Relaxed crystal structures

YMoN2 (P-1), relaxed in r2SCAN:
{"group": "P-1", "cell": {"a": 6.389, "b": 6.434, "c": 5.643, "alpha": 73.83, "beta": 73.45, "gamma": 59.98}, "sites": [["Y", "1b", 0, 0, 0.5], ["Y", "1f", 0.5, 0, 0.5], ["Y", "1g", 0, 0.5, 0.5], ["Y", "1h", 0.5, 0.5, 0.5], ["Mo", "2i", 0.2496, 0.2108, 0.0013], ["Mo", "2i", 0.2167, 0.7794, -0.0035], ["N", "2i", 0.8763, 0.8779, 0.2511], ["N", "2i", 0.3789, 0.8703, 0.234], ["N", "2i", 0.3823, 0.3737, 0.2116], ["N", "2i", 0.8813, 0.3811, 0.2212]]}

Mo3N2 (R-3m), relaxed in r2SCAN:
{"group": "R-3m", "cell": {"a": 2.851, "c": 23.88}, "sites": [["Mo", "3a", 0, 0, 0], ["Mo", "6c", 0, 0, 0.1178], ["N", "6c", 0, 0, 0.2724]]}

Mo3N2 (C2/m), relaxed in r2SCAN:
{"group": "C2/m", "cell": {"a": 5.155, "b": 8.916, "c": 5.157, "beta": 109.31}, "sites": [["Mo", "4i", 0.2193, 0, 0.2211], ["Mo", "8j", 0.248, 0.3229, 0.2182], ["N", "2b", 0, 0.5, 0], ["N", "2c", 0, 0, 0.5], ["N", "4h", 0, 0.6631, 0.5]]}

Mo3Zn2N (P4132), relaxed in r2SCAN:
{"group": "P4_132", "cell": {"a": 6.771}, "sites": [["Mo", "12d", 0.125, 0.2061, 0.4561], ["Zn", "8c", 0.0699, 0.0699, 0.0699], ["N", "4a", 0.375, 0.375, 0.375]]}

TiMoN2 (P63/mmc), relaxed in r2SCAN:
{"group": "P6_3/mmc", "cell": {"a": 2.858, "c": 11.092}, "sites": [["Ti", "2a", 0, 0, 0], ["Mo", "2b", 0, 0, 0.25], ["N", "4f", "1/3", "2/3", 0.126]]}
